Relaxed surfaces of Zr6ReOs2 (Cmcm)

Miller indices refer to the conventional cell with roughly a = 9.8 Å, b = 14.7 Å, c = 4.7 Å. A slab's termination, or an adsorbate's site, needn't be the most stable one. Unless it was free, the lattice is the bulk crystal's, which may come from another functional.

A (001) slab (12 Os, 6 Re and 36 Zr atoms), relaxed in r2SCAN:
54
Lattice="8.8205 0 0 -3.1747 8.2294 0 0 0 27.0195" pbc="T T F"
Zr -1.541 5.074 7.237
Zr 0.357 7.841 7.237
Zr 5.413 2.338 7.268
Zr 0.155 1.918 7.585
Zr 2.039 4.652 7.601
Zr 3.912 7.395 7.585
Os 2.85 2.087 7.825
Os 4.724 4.819 7.825
Re -2.204 7.563 7.787
Zr 5.114 0.511 9.776
Zr 7.01 3.274 9.776
Zr 0.038 6.025 9.768
Re 7.872 0.651 9.908
Os 0.949 3.41 9.925
Os 2.806 6.117 9.925
Zr 1.897 0.712 10.001
Zr 3.788 3.453 10.016
Zr 5.665 6.204 10.001
Zr 0 2.006 12.304
Zr 5.614 2.2 12.299
Zr 1.879 4.762 12.304
Zr -1.357 4.947 12.295
Zr 3.774 7.507 12.304
Zr 0.542 7.715 12.295
Os 2.847 2.104 12.367
Os 4.708 4.816 12.367
Re -2.205 7.564 12.363
Zr 5.103 0.515 14.724
Zr 1.872 0.723 14.715
Re 7.851 0.665 14.656
Zr 7.003 3.283 14.724
Os 0.938 3.414 14.652
Zr 3.767 3.467 14.715
Zr 0.032 6.03 14.721
Os 2.799 6.126 14.652
Zr 5.645 6.223 14.715
Zr -0.019 2.026 17.019
Zr 1.858 4.777 17.003
Zr 3.749 7.518 17.019
Os 2.84 2.113 17.094
Os 4.697 4.82 17.094
Re -2.226 7.578 17.111
Zr -1.364 4.955 17.244
Zr 0.532 7.719 17.244
Zr 5.608 2.204 17.251
Re 7.85 0.666 19.232
Os 0.922 3.41 19.195
Os 2.796 6.142 19.195
Zr 1.733 0.835 19.435
Zr 3.607 3.577 19.418
Zr 5.491 6.312 19.435
Zr 5.289 0.388 19.782
Zr 7.187 3.156 19.782
Zr 0.232 5.892 19.752

A (021) slab (12 Os, 6 Re and 36 Zr atoms), relaxed in r2SCAN:
54
Lattice="9.9799 0 0 -4.9899 8.7188 0 0 0 26.2641" pbc="T T F"
Zr 0 4.846 7.722
Zr 3.334 4.781 7.697
Zr 6.646 4.781 7.697
Zr -3.309 7.977 8.173
Zr 0 8.036 8.209
Zr 3.309 7.977 8.173
Re 4.99 3.22 8.982
Os -1.645 3.271 9.024
Os 1.645 3.271 9.024
Os -1.645 6.372 9.501
Os 1.645 6.372 9.501
Re 4.99 6.355 9.481
Zr 0 1.222 9.782
Zr 3.293 1.25 9.798
Zr 6.687 1.25 9.798
Zr 0 4.479 10.898
Zr 3.324 4.48 10.883
Zr 6.656 4.48 10.883
Zr -3.336 7.677 11.488
Zr 0 7.689 11.497
Zr 3.336 7.677 11.488
Zr 1.664 2.123 12.242
Zr 8.316 2.123 12.242
Zr 4.99 2.152 12.224
Os -1.648 5.8 12.83
Os 1.648 5.8 12.83
Re 4.99 5.79 12.833
Re 0 0.278 13.431
Os 3.342 0.268 13.434
Os 6.638 0.268 13.434
Zr 0 3.916 14.04
Zr 3.326 3.944 14.022
Zr 6.654 3.944 14.022
Zr -3.336 7.109 14.776
Zr 0 7.098 14.767
Zr 3.336 7.109 14.776
Zr 1.666 1.588 15.381
Zr 4.99 1.588 15.367
Zr 8.314 1.588 15.381
Zr -1.697 4.817 16.466
Zr 1.697 4.817 16.466
Zr 4.99 4.846 16.482
Os -1.645 8.414 16.764
Os 1.645 8.414 16.764
Re 4.99 8.431 16.783
Os 3.345 2.797 17.24
Os 6.635 2.797 17.24
Re 0 2.847 17.282
Zr -3.309 6.81 18.091
Zr 0 6.751 18.056
Zr 3.309 6.81 18.091
Zr 4.99 1.221 18.542
Zr 1.656 1.286 18.567
Zr 8.324 1.286 18.567

A (010) slab (8 Os, 4 Re and 24 Zr atoms), relaxed in r2SCAN:
36
Lattice="4.8078 0 0 0 9.9799 0 0 0 28.9689" pbc="T T F"
Zr 3.606 0 7.696
Zr 3.606 3.31 7.69
Zr 3.606 6.67 7.69
Zr 1.202 0 9.688
Os 3.606 1.648 9.694
Zr 1.202 3.335 9.69
Re 3.606 4.99 9.677
Zr 1.202 6.645 9.69
Os 3.606 8.332 9.694
Zr 3.606 0 12.006
Os 1.202 1.648 11.974
Zr 3.606 3.329 11.999
Re 1.202 4.99 11.964
Zr 3.606 6.651 11.999
Os 1.202 8.332 11.974
Zr 1.202 0 14.214
Zr 1.202 3.314 14.185
Zr 1.202 6.666 14.185
Zr 3.606 1.676 14.784
Zr 3.606 4.99 14.755
Zr 3.606 8.304 14.784
Re 3.606 0 17.005
Zr 1.202 1.661 16.97
Os 3.606 3.342 16.995
Zr 1.202 4.99 16.963
Os 3.606 6.638 16.995
Zr 1.202 8.319 16.97
Re 1.202 0 19.291
Zr 3.606 1.655 19.279
Os 1.202 3.342 19.275
Zr 3.606 4.99 19.281
Os 1.202 6.638 19.275
Zr 3.606 8.325 19.279
Zr 1.202 1.68 21.279
Zr 1.202 4.99 21.273
Zr 1.202 8.3 21.279

A (331) slab (20 Os, 10 Re and 60 Zr atoms), relaxed in r2SCAN:
90
Lattice="8.8205 0 0 3.1747 16.606 0 0 0 24.855" pbc="T T F"
Zr 8.35 0.59 7.482
Zr 6.426 6.142 7.502
Zr 4.581 11.671 7.493
Zr 1.423 3.438 7.653
Zr 8.359 8.996 7.66
Zr 6.474 14.492 7.664
Zr 4.945 0.595 7.763
Re 2.139 0.724 7.846
Zr 6.766 3.197 7.779
Zr 3.055 6.15 7.77
Zr 4.887 8.743 7.752
Zr 9.994 11.702 7.76
Zr 3.033 14.28 7.765
Re 4.115 3.402 7.87
Os 9.051 6.319 7.88
Os 2.21 9.002 7.921
Os 7.194 11.826 7.893
Os 9.164 14.514 7.944
Zr 8.238 4.858 9.856
Zr 6.338 10.393 9.882
Zr 4.477 15.918 9.887
Zr 3.177 2.043 10.046
Re 2.203 4.802 10.04
Re 4.15 7.535 10.04
Os 9.14 10.37 10.028
Os 11.076 13.079 10.044
Os 7.257 15.882 10.045
Zr 8.781 1.948 10.113
Os 6.019 1.992 10.067
Zr 5.033 4.764 10.061
Zr 6.887 7.481 10.14
Zr 10.12 7.588 10.057
Zr 3.154 10.305 10.065
Zr 4.995 13.024 10.129
Zr 8.238 13.122 10.071
Zr 10.095 15.839 10.066
Zr 1.373 3.51 12.293
Zr 8.299 9.057 12.279
Zr 6.405 14.583 12.308
Zr 5.09 0.681 12.407
Os 7.88 0.655 12.416
Os 4.115 3.423 12.439
Zr 6.905 3.397 12.448
Zr 3.21 6.217 12.392
Os 6.019 6.162 12.431
Zr 5.005 8.935 12.44
Re 2.209 8.97 12.433
Re 4.141 11.714 12.422
Zr 10.165 11.75 12.415
Os 9.151 14.522 12.424
Zr 8.765 6.102 12.547
Zr 3.139 14.467 12.463
Zr 1.802 0.568 12.562
Zr 6.871 11.627 12.576
Zr 3.215 2.13 14.742
Zr 10.175 7.66 14.726
Zr 8.283 13.204 14.715
Zr 8.818 2.035 14.809
Os 5.977 2.086 14.788
Zr 5.075 4.845 14.789
Os 7.913 4.802 14.81
Os 4.094 7.606 14.811
Zr 6.932 7.562 14.784
Os 6.03 10.315 14.827
Zr 3.195 10.379 14.79
Zr 5.05 13.096 14.798
Re 11.02 13.149 14.815
Re 4.146 15.882 14.815
Zr 10.137 15.92 14.794
Zr 1.872 4.766 14.968
Zr 8.832 10.292 14.973
Zr 6.932 15.826 14.999
Os 6.006 6.17 16.911
Os 4.14 11.682 16.934
Re 7.88 0.676 16.985
Re 1.035 3.354 17.009
Os 7.976 8.858 16.962
Os 6.119 14.365 16.975
Zr 5.229 0.881 17.076
Zr 7.05 3.483 17.092
Zr 3.316 6.404 17.09
Zr 5.175 8.983 17.095
Zr 10.283 11.941 17.103
Zr 3.294 14.534 17.085
Zr 1.752 0.641 17.202
Zr 8.696 6.193 17.191
Zr 6.811 11.688 17.195
Zr 3.646 3.488 17.373
Zr 1.769 9.013 17.362
Zr 8.744 14.543 17.353
